Relaxed surfaces of LaAlO3 (R-3c)

Miller indices refer to the conventional cell with roughly a = 5.4 Å, c = 13.1 Å. A slab's termination, or an adsorbate's site, needn't be the most stable one. Unless it was free, the lattice is the bulk crystal's, which may come from another functional.

A (11-20) slab (12 Al, 12 La and 36 O atoms), relaxed in r2SCAN with the first 24 atoms held:
60
Lattice="5.3435 0 0 -0.0321 7.5682 0 0 0 31.5302" pbc="T T F"
O 3.913 0.133 12.991
O 1.414 3.651 12.991
O 1.241 0.133 13.18
O 4.086 3.651 13.18
O 2.648 5.676 14.237
Al 2.672 0 14.425
La -0.008 1.892 14.425
Al 2.656 3.784 14.425
La -0.024 5.676 14.425
O 2.664 1.892 14.614
O 1.225 3.917 15.671
O 4.07 7.435 15.671
O 3.897 3.917 15.859
O 1.398 7.435 15.859
O -0.008 1.892 16.917
Al 0 0 17.105
La 2.664 1.892 17.105
Al -0.016 3.784 17.105
La 2.648 5.676 17.105
O -0.024 5.676 17.293
O 3.913 0.133 18.351
O 1.414 3.651 18.351
O 1.241 0.133 18.539
O 4.086 3.651 18.539
O 1.003 0.026 8.025
O 4.324 3.758 8.025
La -0.024 5.676 8.928
O 2.648 5.676 8.916
La -0.008 1.892 8.985
O 2.664 1.892 9.083
Al 2.873 3.809 9.126
Al 2.422 7.543 9.126
O 1.222 3.853 10.144
O 4.074 7.499 10.144
O 3.852 3.867 10.626
O 1.443 7.485 10.626
O -0.008 1.892 11.564
Al 0.002 0.014 11.733
La 2.664 1.892 11.732
Al 5.325 3.77 11.733
La 2.648 5.676 11.748
O -0.024 5.676 11.868
O 2.648 5.676 19.662
Al 2.674 0.014 19.797
La -0.008 1.892 19.798
Al 2.653 3.77 19.797
La -0.024 5.676 19.782
O 2.664 1.892 19.966
O 1.18 3.867 20.904
O 4.115 7.485 20.904
O 3.893 3.853 21.387
O 1.402 7.499 21.387
O -0.008 1.892 22.447
Al 0.201 3.809 22.404
Al 5.094 7.543 22.404
La 2.664 1.892 22.546
O -0.024 5.676 22.615
La 2.648 5.676 22.602
O 3.675 0.026 23.505
O 1.653 3.758 23.505

A (10-14) slab (12 Al, 12 La and 36 O atoms), relaxed in r2SCAN with the first 24 atoms held:
60
Lattice="5.3595 0 0 0 7.5682 0 0 0 31.4825" pbc="T T F"
O 4.114 0.071 12.976
O 1.246 3.855 12.976
O 3.925 3.588 13.163
O 1.434 7.372 13.163
O 0.188 1.824 14.405
La 2.68 1.824 14.405
Al 0 3.716 14.405
La 2.68 5.608 14.405
O 5.171 5.608 14.405
Al 0 7.5 14.405
O 3.925 0.06 15.647
O 1.434 3.844 15.647
O 4.114 3.577 15.835
O 1.246 7.361 15.835
La 0 1.813 17.077
O 2.491 1.813 17.077
Al 2.68 3.705 17.077
La 0 5.597 17.077
O 2.868 5.597 17.077
Al 2.68 7.489 17.077
O 4.114 0.048 18.319
O 1.246 3.833 18.319
O 3.925 3.566 18.507
O 1.434 7.35 18.507
O 3.684 3.724 8.022
O 1.676 7.508 8.022
O 0.054 1.855 8.997
La 2.671 1.86 8.96
La 2.689 5.644 8.96
O 5.305 5.639 8.997
Al 5.141 3.738 9.117
Al 0.219 7.522 9.117
O 3.921 0.012 10.133
O 1.438 3.796 10.133
O 4.16 3.669 10.616
O 1.2 7.453 10.616
La 0.005 1.845 11.734
O 2.547 1.84 11.707
Al 2.683 3.731 11.72
O 2.813 5.624 11.707
La 5.355 5.629 11.734
Al 2.677 7.515 11.72
La 2.675 1.792 19.749
La 2.685 5.576 19.749
O 0.133 1.796 19.776
Al 0.003 3.69 19.762
O 5.226 5.581 19.776
Al 5.356 7.474 19.762
O 1.48 3.752 20.866
O 3.88 7.536 20.866
O 4.118 3.625 21.35
O 1.241 7.409 21.35
Al 2.461 3.683 22.366
Al 2.899 7.467 22.366
La 0.009 1.777 22.523
O 2.625 1.782 22.485
O 2.734 5.566 22.485
La 5.35 5.561 22.523
O 1.004 3.697 23.46
O 4.355 7.481 23.46
